Relaxed point defects in B2AsP (Pmc21)

Each is one defect in a periodic cell, named by the atoms that it adds and removes. Nearby atoms may have rearranged, and its site needn't be the most stable one. Unless it was free, the lattice is the bulk crystal's, which may come from another functional.

One interstitial As atom (As17B32P16, charge +3), loosely relaxed in r2SCAN+rVV10:
65
Lattice="-6.5392 5.6689 5.4266 -6.5392 5.6689 -5.4266 -6.5392 -5.6689 5.4266" pbc="T T T"
P -8.178 4.759 -3.389
B -6.618 3.808 -2.718
B -8.166 6.56 -2.656
P -11.533 0.977 -0.756
P -8.056 0.979 -0.753
P -4.878 0.937 -0.683
P -1.631 0.937 -0.682
As -6.531 3.812 -0.661
As -9.794 3.869 -0.698
P -11.437 6.586 -0.687
P -8.15 6.586 -0.686
B -3.255 1.831 -0.055
B -9.79 1.907 -0.084
B -6.477 1.857 -0.035
B -9.794 7.441 -0.027
B -11.437 4.797 0.069
B -8.151 4.798 0.072
As -9.799 -0.01 0.832
P -4.872 -0.909 2.036
As -13.083 1.883 2.03
As -6.504 1.886 2.03
As -3.256 1.866 2.02
P -14.694 4.748 2.02
P -11.445 4.785 2.032
P -8.145 4.787 2.034
As -13.068 7.546 2.025
As -9.795 7.525 2.034
P -11.549 -0.979 2.116
P -8.042 -0.973 2.111
As -9.792 2.04 2.142
B -9.793 -1.863 2.678
B -6.435 -1.858 2.707
B -3.257 -1.809 2.662
B -13.059 3.849 2.657
B -6.531 3.851 2.659
B -9.795 3.984 2.717
B -14.703 6.557 2.72
B -11.462 0.903 2.786
B -8.125 0.904 2.787
B -4.884 0.891 2.769
B -11.443 6.573 2.773
B -8.146 6.576 2.774
As -16.333 3.673 4.654
As -13.002 3.771 4.718
As -6.59 3.771 4.719
As -9.795 -1.868 4.758
As -6.519 -1.857 4.763
P -11.424 0.935 4.762
P -8.163 0.935 4.762
As -9.795 3.835 4.769
B -6.57 -3.812 5.392
B -13.065 1.827 5.379
B -9.794 1.848 5.375
B -6.521 1.828 5.379
B -11.427 -0.875 5.473
B -8.162 -0.875 5.473
B -18.054 4.765 5.46
B -14.614 4.769 5.462
B -11.43 4.809 5.494
B -8.162 4.81 5.497
P -11.432 -0.923 7.447
As -9.796 1.894 7.45
As -13.059 1.88 7.452
B -9.793 -1.827 8.031
B -11.426 0.886 8.146

One interstitial As atom (As17B32P16, charge -1), loosely relaxed in r2SCAN+rVV10:
65
Lattice="-6.5392 5.6689 5.4266 -6.5392 5.6689 -5.4266 -6.5392 -5.6689 5.4266" pbc="T T T"
P -8.199 4.803 -3.44
B -6.58 3.991 -2.754
B -8.208 6.561 -2.649
As -9.675 3.68 -0.88
P -11.444 0.896 -0.679
P -8.162 0.882 -0.675
P -1.64 0.911 -0.684
As -6.512 3.82 -0.684
P -11.423 6.556 -0.732
P -8.181 6.573 -0.66
P -4.923 0.98 -0.597
B -11.264 4.661 -0.227
B -9.788 1.769 -0.07
B -6.566 1.844 -0.01
B -3.258 1.836 -0.011
B -9.825 7.478 -0.031
B -8.148 4.762 0.056
P -10.455 4.824 1.466
P -11.442 -0.902 2.041
P -4.892 -0.947 2.002
As -9.757 1.779 2.017
As -13.087 1.863 2.044
P -8.036 4.693 2.041
P -8.158 -0.956 2.057
As -6.541 1.867 2.051
As -3.275 1.902 2.052
P -14.861 4.712 2.07
As -12.401 5.238 2.083
As -9.86 7.506 2.056
As -13.174 7.742 2.063
B -3.22 -1.87 2.529
B -9.571 3.678 2.638
B -6.534 -1.869 2.666
B -9.809 -1.828 2.677
B -4.898 0.876 2.731
B -6.456 3.833 2.677
B -8.13 0.816 2.795
B -11.437 0.891 2.77
B -13.363 3.72 2.83
B -8.191 6.513 2.776
B -14.757 6.557 2.775
B -11.598 6.864 2.963
As -9.79 -1.879 4.746
P -11.437 0.908 4.743
As -9.809 3.786 4.692
As -6.526 3.786 4.738
As -6.501 -1.913 4.751
P -8.153 0.887 4.773
As -13.122 3.741 4.82
As -16.37 3.786 4.77
B -9.803 1.805 5.35
B -6.537 -3.869 5.389
B -13.078 1.784 5.415
B -6.522 1.808 5.406
B -11.457 4.782 5.439
B -8.177 4.782 5.449
B -11.417 -0.891 5.488
B -8.149 -0.919 5.526
B -17.991 4.777 5.499
B -14.723 4.76 5.522
As -9.839 1.844 7.414
P -11.448 -0.929 7.465
As -13.1 1.837 7.48
B -9.906 -1.816 8.126
B -11.466 0.869 8.198

One interstitial As atom (As17B32P16, charge -3), loosely relaxed in r2SCAN+rVV10:
65
Lattice="-6.5392 5.6689 5.4266 -6.5392 5.6689 -5.4266 -6.5392 -5.6689 5.4266" pbc="T T T"
P -8.183 4.677 -3.387
B -6.498 3.829 -2.783
B -8.199 6.472 -2.68
P -11.451 0.944 -0.712
P -8.153 0.931 -0.709
As -6.519 3.784 -0.707
P -11.415 6.575 -0.731
P -8.173 6.583 -0.697
P -4.946 0.84 -0.635
P -1.587 0.855 -0.644
As -9.798 3.793 -0.615
B -9.783 7.64 -0.318
B -9.799 1.802 -0.066
B -3.267 1.766 -0.125
B -6.53 1.812 -0.04
B -11.472 4.771 0.088
B -8.125 4.778 0.096
As -10.333 8.268 1.504
P -4.879 -1.005 2.032
P -11.449 -0.786 2.031
P -8.123 -0.846 2.003
As -13.145 1.835 2.034
As -6.477 1.838 2.033
As -9.799 1.87 2.016
As -3.272 1.851 1.984
P -14.725 4.753 1.975
As -13.028 7.487 2.029
P -11.649 4.53 2.058
P -7.955 4.569 2.066
As -9.803 6.248 2.16
B -6.556 -1.856 2.641
B -9.792 3.818 2.638
B -3.261 -1.877 2.703
B -9.762 -1.56 2.659
B -4.883 0.797 2.726
B -13.258 3.741 2.663
B -6.363 3.748 2.681
B -14.707 6.537 2.743
B -8.137 0.927 2.752
B -11.479 0.972 2.771
B -11.681 6.221 2.927
B -7.977 6.309 2.891
As -16.318 3.918 4.551
As -9.798 -1.882 4.7
As -6.544 -1.889 4.718
P -11.443 0.934 4.734
P -8.155 0.924 4.724
As -13.1 3.766 4.737
As -9.794 3.772 4.721
As -6.485 3.772 4.762
B -6.538 -3.857 5.388
B -11.444 -0.887 5.436
B -8.158 -0.884 5.436
B -13.09 1.8 5.371
B -9.799 1.817 5.377
B -6.504 1.791 5.373
B -14.693 4.813 5.445
B -11.434 4.713 5.497
B -8.161 4.727 5.497
B -17.96 4.826 5.455
P -11.433 -0.916 7.404
As -13.132 1.834 7.443
As -9.808 1.844 7.466
B -9.807 -1.772 7.934
B -11.469 0.889 8.16

One interstitial As atom (As17B32P16, charge +2, atomic moments summing to 0.5 μB), loosely relaxed in r2SCAN+rVV10:
65
Lattice="-6.5392 5.6689 5.4266 -6.5392 5.6689 -5.4266 -6.5392 -5.6689 5.4266" pbc="T T T"
P -8.184 4.759 -3.388
B -6.626 3.821 -2.719
B -8.165 6.558 -2.654
P -11.533 0.999 -0.757
P -8.054 0.999 -0.758
P -4.872 0.935 -0.683
P -1.638 0.935 -0.683
As -6.532 3.814 -0.663
As -9.794 3.876 -0.691
P -11.445 6.584 -0.685
P -8.143 6.585 -0.685
B -9.794 1.897 -0.102
B -3.255 1.826 -0.049
B -6.471 1.86 -0.045
B -9.794 7.428 -0.032
B -11.443 4.802 0.07
B -8.145 4.803 0.07
As -9.795 -0.047 0.803
P -4.865 -0.91 2.038
As -13.081 1.881 2.028
As -6.506 1.882 2.029
As -3.256 1.864 2.021
P -14.694 4.75 2.021
P -11.442 4.784 2.033
P -8.147 4.785 2.034
As -9.795 7.528 2.035
As -13.064 7.554 2.025
P -11.55 -0.976 2.121
P -8.04 -0.976 2.12
As -9.795 2.009 2.139
B -9.795 -1.86 2.682
B -6.425 -1.847 2.707
B -3.256 -1.804 2.665
B -13.058 3.849 2.657
B -6.531 3.849 2.658
B -9.794 3.967 2.707
B -14.693 6.56 2.719
B -11.466 0.897 2.799
B -8.123 0.898 2.798
B -4.885 0.888 2.772
B -11.44 6.572 2.774
B -8.148 6.573 2.774
As -16.334 3.657 4.657
As -13.001 3.776 4.721
As -6.59 3.776 4.722
As -9.795 -1.875 4.76
As -6.519 -1.854 4.763
P -11.43 0.936 4.766
P -8.159 0.936 4.766
As -9.795 3.833 4.763
B -6.577 -3.809 5.381
B -13.067 1.833 5.384
B -9.795 1.845 5.377
B -6.521 1.833 5.384
B -11.427 -0.873 5.475
B -8.164 -0.874 5.475
B -18.067 4.782 5.457
B -14.601 4.785 5.456
B -11.424 4.81 5.494
B -8.167 4.81 5.495
P -11.434 -0.92 7.448
As -13.062 1.886 7.452
As -9.795 1.892 7.454
B -9.794 -1.83 8.034
B -11.435 0.89 8.147

P in place of one B atom (As16B31P17, charge +2), loosely relaxed in r2SCAN+rVV10:
64
Lattice="-6.5392 5.6689 5.4266 -6.5392 5.6689 -5.4266 -6.5392 -5.6689 5.4266" pbc="T T T"
P -8.174 4.728 -3.413
B -6.539 3.836 -2.773
B -8.189 6.54 -2.701
P -11.431 0.91 -0.67
P -8.181 0.945 -0.694
P -4.897 0.945 -0.694
P -1.647 0.91 -0.67
As -9.824 3.784 -0.696
As -6.54 3.789 -0.701
P -8.321 6.5 -0.745
P -11.461 6.595 -0.693
B -9.812 1.83 -0.051
B -6.539 1.828 -0.052
B -3.267 1.829 -0.051
B -11.439 4.792 0.044
B -9.842 7.502 -0.047
B -8.179 4.75 0.056
P -11.443 -0.941 2.013
P -8.182 -0.912 2.032
P -4.897 -0.913 2.032
As -13.079 1.868 2.035
As -9.8 1.88 2.016
As -6.539 1.872 2.02
As -3.279 1.88 2.016
P -8.174 4.734 2.03
P -14.723 4.754 2.012
P -11.434 4.754 2.012
As -13.078 7.54 2.019
As -9.814 7.542 2.025
B -13.079 3.853 2.62
B -9.808 -1.832 2.656
B -6.539 -1.785 2.682
B -3.271 -1.832 2.656
B -11.429 0.871 2.726
B -9.814 3.84 2.658
B -6.539 3.834 2.659
B -8.172 0.893 2.76
B -4.907 0.892 2.76
B -8.207 6.531 2.782
B -14.711 6.555 2.757
B -11.446 6.555 2.757
As -9.794 -1.885 4.731
P -11.297 0.831 4.682
P -8.156 0.926 4.734
As -16.35 3.793 4.729
As -9.807 3.792 4.729
As -6.539 3.793 4.732
As -13.079 3.989 4.681
As -6.539 -1.86 4.761
B -6.54 -3.849 5.375
P -13.079 1.845 5.393
B -9.776 1.832 5.38
B -6.539 1.832 5.374
B -11.439 -0.92 5.483
B -8.179 -0.877 5.47
B -17.984 4.771 5.472
B -14.746 4.812 5.488
B -11.411 4.812 5.488
B -8.173 4.77 5.472
P -11.444 -0.935 7.457
As -9.804 1.872 7.452
As -13.079 1.883 7.657
B -9.804 -1.829 8.084
B -11.411 0.862 8.208

P in place of one B atom (As16B31P17, charge +1, atomic moments summing to 0.4 μB), loosely relaxed in r2SCAN+rVV10:
64
Lattice="-6.5392 5.6689 5.4266 -6.5392 5.6689 -5.4266 -6.5392 -5.6689 5.4266" pbc="T T T"
P -8.177 4.729 -3.415
B -6.539 3.841 -2.772
B -8.215 6.529 -2.685
P -11.442 0.908 -0.672
P -8.185 0.949 -0.691
P -4.893 0.949 -0.691
P -1.637 0.908 -0.672
As -9.828 3.779 -0.694
As -6.54 3.805 -0.695
P -8.406 6.478 -0.743
P -11.469 6.6 -0.69
B -9.819 1.823 -0.056
B -6.539 1.838 -0.053
B -3.259 1.823 -0.056
B -11.44 4.797 0.044
B -9.872 7.498 -0.041
B -8.198 4.747 0.056
P -11.44 -0.94 2.011
P -8.179 -0.91 2.032
P -4.899 -0.909 2.032
As -9.798 1.878 2.014
As -6.539 1.874 2.024
As -3.281 1.878 2.014
P -8.178 4.736 2.028
P -14.722 4.758 2.015
P -11.434 4.758 2.015
As -13.078 7.541 2.022
As -9.814 7.538 2.028
As -13.079 1.865 2.08
B -13.078 3.87 2.634
B -9.806 -1.832 2.655
B -6.539 -1.797 2.675
B -3.272 -1.832 2.655
B -11.403 0.86 2.742
B -9.814 3.841 2.66
B -6.539 3.838 2.655
B -8.172 0.894 2.764
B -4.907 0.893 2.764
B -8.197 6.534 2.775
B -14.712 6.555 2.762
B -11.445 6.556 2.762
As -9.789 -1.89 4.732
P -11.211 0.809 4.683
P -8.148 0.931 4.736
As -16.348 3.794 4.734
As -9.809 3.794 4.735
As -6.539 3.787 4.731
As -13.078 4.015 4.694
As -6.539 -1.863 4.762
P -13.079 1.824 5.302
B -6.539 -3.848 5.396
B -9.747 1.829 5.385
B -6.539 1.83 5.37
B -11.42 -0.922 5.483
B -8.178 -0.872 5.471
B -17.989 4.771 5.468
B -14.744 4.826 5.49
B -11.413 4.825 5.49
B -8.168 4.771 5.468
P -11.44 -0.933 7.454
As -9.803 1.869 7.454
As -13.078 1.878 7.59
B -9.804 -1.827 8.086
B -11.421 0.865 8.201

As in place of one B atom (As17B31P16, charge +2), loosely relaxed in r2SCAN+rVV10:
64
Lattice="-6.5392 5.6689 5.4266 -6.5392 5.6689 -5.4266 -6.5392 -5.6689 5.4266" pbc="T T T"
P -8.176 4.722 -3.417
B -6.539 3.836 -2.774
B -8.199 6.532 -2.709
P -8.371 6.47 -0.763
P -11.426 0.902 -0.661
P -1.652 0.902 -0.661
P -8.188 0.957 -0.694
P -4.89 0.956 -0.694
As -9.834 3.776 -0.698
As -6.539 3.793 -0.703
P -11.471 6.599 -0.694
B -6.539 1.832 -0.055
B -9.857 7.496 -0.051
B -9.817 1.832 -0.049
B -3.262 1.831 -0.049
B -11.439 4.798 0.043
B -8.189 4.738 0.054
P -11.441 -0.947 2.009
P -8.181 -0.91 2.031
P -4.898 -0.912 2.031
As -13.078 1.866 2.046
As -9.798 1.882 2.012
As -6.539 1.872 2.016
As -3.281 1.882 2.013
P -8.175 4.733 2.03
P -14.724 4.759 2.008
P -11.433 4.758 2.008
As -13.078 7.541 2.018
As -9.812 7.54 2.023
B -13.079 3.863 2.612
B -9.805 -1.834 2.654
B -6.54 -1.779 2.694
B -3.273 -1.834 2.653
B -11.419 0.863 2.718
B -9.816 3.84 2.657
B -6.539 3.833 2.656
B -8.171 0.895 2.759
B -4.909 0.894 2.758
B -8.212 6.526 2.795
B -14.712 6.558 2.757
B -11.445 6.557 2.756
As -9.783 -1.893 4.73
P -11.246 0.8 4.663
P -8.146 0.93 4.733
As -16.346 3.79 4.727
As -9.81 3.79 4.727
As -6.539 3.793 4.729
As -13.079 4.049 4.663
As -6.539 -1.853 4.769
B -6.54 -3.852 5.381
B -9.761 1.827 5.376
B -6.539 1.834 5.373
As -13.079 1.853 5.403
B -11.429 -0.931 5.481
B -8.179 -0.871 5.47
B -17.982 4.764 5.471
B -14.751 4.827 5.486
B -11.407 4.827 5.486
B -8.175 4.763 5.472
As -9.806 1.87 7.449
P -11.443 -0.936 7.457
As -13.079 1.884 7.723
B -9.802 -1.829 8.083
B -11.407 0.857 8.221

As in place of one B atom (As17B31P16, charge +1, atomic moments summing to 0.5 μB), loosely relaxed in r2SCAN+rVV10:
64
Lattice="-6.5392 5.6689 5.4266 -6.5392 5.6689 -5.4266 -6.5392 -5.6689 5.4266" pbc="T T T"
P -8.179 4.721 -3.421
B -6.539 3.839 -2.773
B -8.223 6.52 -2.698
P -8.457 6.439 -0.77
P -11.437 0.899 -0.663
P -1.641 0.898 -0.663
P -8.193 0.96 -0.691
P -4.885 0.96 -0.691
As -9.838 3.771 -0.695
As -6.54 3.805 -0.697
P -11.476 6.604 -0.691
B -9.825 1.825 -0.055
B -6.539 1.839 -0.056
B -3.253 1.825 -0.055
B -11.439 4.803 0.046
B -9.879 7.495 -0.045
B -8.206 4.732 0.054
P -11.439 -0.948 2.005
P -8.179 -0.907 2.034
P -4.9 -0.907 2.034
As -9.797 1.88 2.01
As -6.539 1.873 2.02
As -3.282 1.88 2.01
P -8.177 4.736 2.028
P -14.725 4.762 2.012
P -11.432 4.762 2.012
As -13.079 7.541 2.021
As -9.81 7.537 2.026
As -13.079 1.866 2.085
B -13.079 3.883 2.627
B -9.805 -1.834 2.653
B -6.539 -1.788 2.693
B -3.274 -1.834 2.654
B -11.395 0.851 2.728
B -9.815 3.842 2.659
B -6.539 3.835 2.651
B -8.172 0.897 2.763
B -4.907 0.897 2.763
B -8.2 6.53 2.79
B -14.715 6.559 2.762
B -11.442 6.559 2.762
As -9.779 -1.898 4.731
P -11.16 0.769 4.656
P -8.141 0.936 4.736
As -16.344 3.792 4.732
As -9.813 3.792 4.732
As -6.539 3.786 4.727
As -13.078 4.085 4.676
As -6.539 -1.855 4.774
As -13.078 1.833 5.321
B -6.539 -3.85 5.398
B -9.739 1.825 5.381
B -6.539 1.83 5.37
B -11.412 -0.937 5.481
B -8.179 -0.866 5.472
B -17.988 4.762 5.467
B -14.75 4.841 5.491
B -11.407 4.841 5.491
B -8.169 4.762 5.467
P -11.44 -0.933 7.455
As -9.808 1.868 7.452
As -13.078 1.884 7.662
B -9.803 -1.827 8.085
B -11.418 0.861 8.216

B in place of one P atom (As40B81P39, charge -2), relaxed in r2SCAN+rVV10:
160
Lattice="13.0785 0 0 6.5392 5.6689 -10.8533 6.5392 11.3378 5.4266" pbc="T T T"
P 14.713 4.746 -8.824
P 8.174 4.755 -8.823
P 11.442 4.752 -8.824
P 17.984 4.752 -8.824
As 13.072 7.548 -8.823
As 16.353 7.548 -8.823
As 9.793 7.592 -8.818
As 19.631 7.592 -8.818
B 13.063 9.52 -8.197
B 16.366 9.519 -8.197
B 9.677 9.595 -8.245
B 19.752 9.594 -8.245
B 8.174 6.566 -8.101
B 11.428 6.566 -8.099
B 14.714 6.56 -8.094
B 17.998 6.566 -8.099
As 9.789 9.48 -6.153
As 19.637 9.48 -6.153
As 6.538 3.8 -6.112
As 9.808 3.799 -6.112
As 13.077 3.798 -6.111
As 16.348 3.798 -6.111
P 8.173 6.603 -6.117
P 11.437 6.602 -6.115
P 14.712 6.597 -6.11
P 17.988 6.602 -6.115
As 13.072 9.469 -6.115
As 16.357 9.468 -6.115
P 21.252 12.236 -6.147
P 11.438 12.26 -6.116
P 14.712 12.262 -6.111
P 17.987 12.26 -6.116
As 13.079 15.136 -6.112
As 16.349 15.136 -6.112
As 19.62 15.126 -6.116
As 22.887 15.126 -6.117
B 6.541 7.516 -5.484
B 9.805 7.516 -5.483
B 13.076 7.501 -5.477
B 16.35 7.501 -5.477
B 13.074 13.166 -5.48
B 16.351 13.166 -5.481
B 19.629 13.157 -5.486
B 22.875 13.156 -5.486
B 4.904 4.79 -5.377
B 8.173 4.791 -5.38
B 11.443 4.79 -5.377
B 14.712 4.786 -5.374
B 11.43 10.448 -5.383
B 14.714 10.45 -5.38
B 17.997 10.449 -5.383
B 21.252 10.451 -5.364
B 14.714 16.126 -5.379
B 17.987 16.122 -5.38
B 21.253 16.119 -5.381
B 24.519 16.122 -5.38
As 3.269 1.878 -3.392
As 6.537 1.872 -3.397
As 9.808 1.872 -3.396
As 13.077 1.878 -3.392
P 4.9 4.744 -3.392
P 8.174 4.746 -3.396
P 11.447 4.744 -3.392
P 14.713 4.743 -3.39
As 6.539 7.545 -3.404
As 9.81 7.546 -3.403
As 13.082 7.539 -3.394
As 16.345 7.539 -3.394
P 8.175 10.412 -3.396
P 11.441 10.411 -3.4
P 14.714 10.411 -3.396
P 17.986 10.411 -3.4
As 13.077 13.212 -3.4
As 16.349 13.212 -3.4
As 19.621 13.21 -3.405
As 22.883 13.21 -3.405
B 6.539 3.841 -2.761
B 9.81 3.84 -2.761
B 9.808 9.51 -2.758
B 13.078 9.508 -2.761
B 16.352 9.508 -2.761
B 19.621 9.509 -2.759
B 13.08 15.181 -2.766
B 16.348 15.18 -2.767
B 19.617 15.178 -2.765
B 22.89 15.178 -2.765
B 13.08 3.841 -2.746
B 16.348 3.841 -2.746
B 8.175 6.559 -2.666
B 11.443 6.557 -2.661
B 17.986 6.557 -2.662
B 11.442 12.223 -2.666
B 14.714 12.224 -2.665
B 17.986 12.223 -2.666
B 21.254 12.222 -2.661
B 14.715 6.551 -2.645
P 1.634 0.935 -0.678
P 4.898 0.931 -0.679
P 8.173 0.927 -0.682
P 11.449 0.931 -0.679
As 3.236 3.816 -0.657
As 6.532 3.802 -0.68
As 9.817 3.802 -0.68
As 13.112 3.817 -0.657
P 4.899 6.591 -0.679
P 8.174 6.595 -0.682
P 11.449 6.592 -0.678
P 14.713 6.56 -0.655
As 9.811 9.464 -0.682
As 13.079 9.454 -0.679
As 16.348 9.455 -0.679
As 19.617 9.464 -0.683
P 11.441 12.262 -0.683
P 14.712 12.26 -0.682
P 17.984 12.262 -0.683
P 21.252 12.264 -0.681
B 6.537 1.832 -0.05
B 9.81 1.832 -0.05
B 13.077 13.168 -0.051
B 16.348 13.168 -0.05
B 3.268 1.84 -0.044
B 13.079 1.841 -0.044
B 8.175 4.783 0.048
B 6.536 7.496 -0.049
B 9.811 7.496 -0.047
B 13.084 7.491 -0.041
B 16.342 7.49 -0.041
B 14.713 10.449 0.05
B 9.808 13.169 -0.046
B 19.617 13.169 -0.046
B 4.896 4.781 0.053
B 11.453 4.781 0.053
B 8.174 10.453 0.052
B 11.446 10.452 0.051
B 17.981 10.451 0.051
B 14.713 4.788 0.204
P 4.86 4.736 2.035
P 8.174 4.742 2.031
P 11.488 4.736 2.035
B 14.713 4.747 2.025
As 6.532 7.537 2.03
As 9.815 7.537 2.031
As 13.113 7.504 2.037
As 16.314 7.504 2.038
P 8.174 10.413 2.033
P 11.449 10.408 2.033
P 14.713 10.403 2.033
P 17.978 10.408 2.032
B 14.715 6.4 2.712
B 6.54 9.507 2.661
B 9.811 9.507 2.661
B 13.08 9.488 2.656
B 16.349 9.488 2.656
B 4.899 6.552 2.754
B 8.174 6.556 2.759
B 11.451 6.552 2.754
B 8.174 12.224 2.765
B 11.443 12.221 2.765
B 14.713 12.218 2.761
B 17.984 12.221 2.764

B in place of one As atom (As39B81P40, charge -2), relaxed in r2SCAN+rVV10:
160
Lattice="13.0785 0 0 6.5392 5.6689 -10.8533 6.5392 11.3378 5.4266" pbc="T T T"
P 8.147 4.804 -8.819
P 11.437 4.754 -8.821
P 14.72 4.754 -8.821
P 18.01 4.804 -8.819
As 9.747 7.536 -8.818
As 13.079 7.543 -8.822
As 16.411 7.536 -8.818
B 19.618 7.532 -8.818
B 19.619 9.28 -8.27
B 7.985 6.666 -8.17
B 18.175 6.665 -8.17
B 9.807 9.503 -8.203
B 13.08 9.511 -8.194
B 16.353 9.503 -8.203
B 11.423 6.568 -8.098
B 14.737 6.568 -8.099
P 8.141 6.615 -6.158
P 18.014 6.615 -6.158
As 19.618 9.433 -6.163
As 6.538 3.804 -6.12
As 9.801 3.809 -6.115
As 13.077 3.801 -6.109
As 16.354 3.809 -6.115
P 11.434 6.599 -6.115
P 14.721 6.599 -6.115
As 9.804 9.464 -6.121
As 13.08 9.466 -6.113
As 16.354 9.463 -6.121
P 11.442 12.265 -6.11
P 14.713 12.265 -6.11
P 17.986 12.251 -6.113
P 21.248 12.251 -6.112
As 13.08 15.144 -6.106
As 16.343 15.138 -6.105
As 19.619 15.134 -6.109
As 22.895 15.137 -6.106
B 6.538 7.504 -5.456
B 9.789 7.496 -5.491
B 13.078 7.498 -5.481
B 16.367 7.496 -5.491
B 13.078 13.172 -5.478
B 16.352 13.167 -5.48
B 19.617 13.164 -5.478
B 22.882 13.167 -5.479
B 4.909 4.807 -5.391
B 8.167 4.807 -5.391
B 11.441 4.788 -5.375
B 14.714 4.788 -5.375
B 17.998 10.439 -5.388
B 21.238 10.439 -5.388
B 11.44 10.452 -5.381
B 14.718 10.452 -5.381
B 14.712 16.13 -5.371
B 17.983 16.123 -5.377
B 21.254 16.123 -5.377
B 24.525 16.13 -5.372
As 3.263 1.873 -3.389
As 6.537 1.874 -3.398
As 9.813 1.873 -3.389
As 13.077 1.873 -3.388
P 11.446 4.742 -3.39
P 14.709 4.741 -3.389
P 4.905 4.752 -3.404
P 8.173 4.752 -3.404
As 6.539 7.546 -3.395
As 9.804 7.541 -3.406
As 13.078 7.541 -3.4
As 16.353 7.541 -3.406
P 8.171 10.414 -3.402
P 11.441 10.415 -3.399
P 14.716 10.415 -3.398
P 17.986 10.414 -3.403
As 13.079 13.221 -3.397
As 16.343 13.227 -3.399
As 19.617 13.217 -3.397
As 22.891 13.227 -3.398
B 6.54 3.845 -2.768
B 9.805 3.844 -2.762
B 16.352 3.844 -2.762
B 9.807 9.509 -2.765
B 13.079 9.51 -2.765
B 16.352 9.508 -2.766
B 19.619 9.512 -2.757
B 13.08 15.189 -2.773
B 16.327 15.206 -2.77
B 19.619 15.187 -2.763
B 22.91 15.206 -2.769
B 13.079 3.835 -2.738
B 8.173 6.558 -2.66
B 11.442 6.556 -2.663
B 14.717 6.556 -2.663
B 17.986 6.559 -2.659
B 11.445 12.227 -2.667
B 14.714 12.227 -2.666
B 17.98 12.228 -2.667
B 21.256 12.228 -2.666
P 4.897 0.932 -0.676
P 8.179 0.932 -0.676
As 3.264 3.795 -0.681
As 6.539 3.799 -0.686
As 9.814 3.794 -0.682
P 4.902 6.595 -0.68
P 8.174 6.595 -0.68
P 11.443 6.585 -0.679
P 14.712 6.585 -0.679
As 9.807 9.465 -0.683
As 13.078 9.463 -0.683
As 16.351 9.465 -0.683
As 19.618 9.47 -0.68
P 11.441 12.267 -0.682
P 14.713 12.267 -0.682
P 17.981 12.268 -0.682
P 21.251 12.269 -0.681
P 1.602 0.948 -0.638
P 11.475 0.948 -0.638
As 13.078 3.752 -0.643
B 13.077 13.174 -0.052
B 3.262 1.83 -0.04
B 6.539 1.831 -0.049
B 9.815 1.83 -0.041
B 4.902 4.783 0.049
B 8.176 4.784 0.049
B 6.538 7.501 -0.046
B 9.81 7.497 -0.047
B 13.077 7.495 -0.049
B 16.345 7.497 -0.047
B 11.443 10.454 0.05
B 14.714 10.454 0.049
B 9.807 13.176 -0.047
B 16.347 13.176 -0.047
B 19.616 13.172 -0.044
B 11.45 4.776 0.053
B 14.706 4.776 0.053
B 8.174 10.458 0.057
B 17.982 10.458 0.056
B 13.078 1.824 0.18
P 4.9 4.739 2.03
P 8.179 4.739 2.03
P 11.477 4.686 2.033
P 14.679 4.686 2.033
As 6.538 7.543 2.031
As 9.818 7.528 2.033
As 13.078 7.526 2.031
As 16.337 7.527 2.033
P 8.174 10.418 2.042
P 11.443 10.41 2.034
P 14.713 10.41 2.033
P 17.982 10.418 2.042
B 6.54 9.509 2.668
B 9.81 9.502 2.668
B 13.079 9.5 2.664
B 16.348 9.502 2.667
B 11.453 6.517 2.757
B 14.704 6.517 2.757
B 4.904 6.552 2.76
B 8.174 6.552 2.76
B 8.168 12.228 2.793
B 11.443 12.224 2.766
B 14.713 12.224 2.766
B 17.988 12.228 2.793
